Relaxed point defects in LaNi2Si2 (I4/mmm)

Each is one defect in a periodic cell, named by the atoms that it adds and removes. Nearby atoms may have rearranged, and its site needn't be the most stable one. Unless it was free, the lattice is the bulk crystal's, which may come from another functional.

One La vacancy (La11Ni24Si24), relaxed in PBEsol:
59
Lattice="6.1027 6.1027 4.7954 4.0685 -4.0685 9.5908 0 0 -19.1817" pbc="T T T"
Si 4.086 4.086 -15.667
Si 0.001 0.001 -15.638
La 2.055 2.055 -14.36
Si 0.002 0.002 -13.081
Si 4.088 4.088 -13.106
Ni 2.046 -0.029 -11.975
Ni 4.077 2.046 -11.989
Ni 6.089 4.089 -11.984
Si 2.07 -2.069 -10.871
Si 2.031 2.031 -10.878
Si 6.102 2.036 -10.872
La 0 0 -9.591
La 4.069 -0.019 -9.591
La 4.064 4.064 -9.563
Si 2.069 -2.07 -8.311
Si 2.032 2.032 -8.304
Si 6.115 2.025 -8.308
Ni 4.08 -2.063 -7.191
Ni 2.052 -0.026 -7.206
Ni 6.117 -0.014 -7.193
Ni 4.081 2.021 -7.193
Ni 8.166 2.022 -7.195
Ni 6.129 4.051 -7.18
Si 4.078 -0.013 -6.078
Si 4.071 4.071 -6.082
La 2.034 -2.034 -4.795
La 2.038 2.038 -4.823
La 6.122 2.033 -4.795
Si 4.067 0.001 -3.514
Si 4.071 4.071 -3.509
Ni 4.039 -2.022 -2.384
Ni 2.014 0.014 -2.403
Ni 6.115 0.009 -2.398
Ni 4.056 2.026 -2.398
Ni 8.157 2.02 -2.393
Ni 6.132 4.056 -2.412
Si 1.999 -1.999 -1.28
Si 2.014 2.014 -1.28
Si 6.104 2.034 -1.281
Si 6.1 6.1 -1.305
La 4.049 0.001 0
La 4.048 4.048 -0.026
Si 1.999 -1.999 1.28
Si 2.017 2.017 1.281
Si 6.093 2.047 1.283
Si 6.102 6.102 1.252
Ni 4.042 -2.016 2.385
Ni 2.006 0.012 2.399
Ni 6.09 0.013 2.398
Ni 4.055 2.048 2.398
Ni 8.119 2.06 2.411
Ni 6.091 4.097 2.396
Si 4.056 0.01 3.513
La 2.034 -2.034 4.795
La 6.102 2.053 4.795
Si 4.069 -0.002 6.077
Ni 4.082 -2.054 7.188
Ni 6.094 -0.012 7.193
Ni 8.125 2.063 7.179

One Ni vacancy (La12Ni23Si24), relaxed in PBEsol:
59
Lattice="6.1027 6.1027 4.7954 4.0685 -4.0685 9.5908 0 0 -19.1817" pbc="T T T"
Si 0.005 -0.006 -15.722
Si 4.101 4.076 -15.658
Si 4.061 4.036 -13.114
Ni 2.028 -0.006 -11.988
Ni 4.066 2.008 -11.987
Ni 6.102 4.047 -11.996
Si 2.041 2.03 -10.874
Si 6.089 2.021 -10.86
Si 2.036 -2.029 -10.837
La 4.071 4.069 -9.604
La 4.07 -4.055 -9.54
La 4.066 -0.017 -9.536
Si 6.106 2.054 -8.307
Ni 1.987 0.047 -7.193
Ni 6.146 0.033 -7.19
Ni 8.135 2.042 -7.177
Ni 4.064 2.054 -7.201
Ni 6.103 4.092 -7.193
Si 4.068 0.009 -6.126
La 2.051 -2.032 -4.85
La 6.089 -2.036 -4.847
La 6.097 2.04 -4.795
Si 4.075 -4.052 -3.549
Si 4.063 -0.001 -3.549
Si 8.128 4.069 -3.465
Ni 4.082 -2.021 -2.407
Ni 2.04 0.006 -2.399
Ni 6.095 0.002 -2.414
Ni 4.045 2.033 -2.398
Ni 8.104 1.99 -2.401
Ni 6.083 4.073 -2.39
Si 2.043 -2.028 -1.282
Si 6.083 2.031 -1.284
La 4.066 -4.067 0.004
La 4.071 0.002 0.002
La 4.068 4.066 0.013
Si 6.103 -2.009 1.268
Si 2.04 2.03 1.335
Si 6.116 2.047 1.269
Si 6.107 6.096 1.283
Ni 4.069 -2.035 2.398
Ni 2.081 -0.046 2.398
Ni 6.114 0.019 2.394
Ni 4.09 2.035 2.406
Ni 8.152 2.042 2.382
Ni 6.128 4.071 2.396
Si 4.09 -0.002 3.525
Si 8.139 0.011 3.514
La 6.101 -2.032 4.792
La 6.104 2.033 4.795
Si 4.062 -0.009 6.078
Si 8.126 -0.002 6.077
Si 8.138 4.047 6.065
Ni 4.055 -2.047 7.203
Ni 6.095 -0.015 7.209
Ni 8.118 2.023 7.197
Si 6.086 -2.041 8.344
Si 10.146 2.034 8.323
La 8.135 4.066 9.589

One Si vacancy (La12Ni24Si23), relaxed in PBEsol:
59
Lattice="6.1027 6.1027 4.7954 4.0685 -4.0685 9.5908 0 0 -19.1817" pbc="T T T"
Si 4.067 4.067 -15.635
La 1.966 -1.957 -14.477
La 1.96 1.96 -14.462
La 6.09 6.09 -14.25
Si 4.032 4.032 -13.077
Si 0.019 0.019 -12.902
Ni 6.093 3.705 -12.131
Ni 2.108 -0.022 -11.953
Ni 4.06 1.983 -11.974
Si 2.034 2.034 -10.866
Si 2.056 -2.05 -10.84
Si 6.108 1.911 -10.825
La 4.166 4.166 -9.69
La 0.018 0.018 -9.556
La 4.072 0.006 -9.571
Si 2.081 2.081 -8.33
Si 6.116 2.052 -8.317
Ni 4.048 -1.662 -7.321
Ni 6.111 0.026 -7.16
Ni 2.012 0.059 -7.167
Ni 8.146 2.026 -7.184
Ni 4.089 2.139 -7.209
Ni 6.158 4.037 -7.163
Si 4.124 4.124 -6.054
Si 4.066 0.141 -6.036
La 2.111 -2.102 -4.886
La 2.04 2.04 -4.78
La 6.094 2.041 -4.778
Si 4.033 0.014 -3.523
Si 4.065 4.065 -3.512
Si 8.12 4.08 -3.463
Ni 7.773 2.024 -2.54
Ni 4.046 -1.96 -2.362
Ni 1.994 -0.013 -2.394
Ni 6.051 -0.008 -2.383
Ni 3.985 2.042 -2.385
Ni 6.066 4.088 -2.36
Si 2.018 -2.012 -1.249
Si 1.991 1.991 -1.239
Si 5.979 2.04 -1.234
Si 6.1 6.1 -1.233
La 4.075 0.004 0.02
La 4.051 4.051 0.042
Si 2.02 2.02 1.347
Si 6.12 2.048 1.273
Si 6.092 6.092 1.257
Ni 2.406 -0.021 2.27
Ni 4.127 -2.057 2.424
Ni 6.208 0.02 2.382
Ni 4.094 2.042 2.431
Ni 8.106 2.09 2.428
Ni 6.095 4.077 2.407
Si 4.209 -0.003 3.555
La 6.11 2.026 4.813
Si 4.082 -0.035 6.068
Si 8.149 4.052 6.127
Ni 4.056 -2.075 7.197
Ni 6.11 -0.084 7.206
Ni 8.156 1.997 7.231
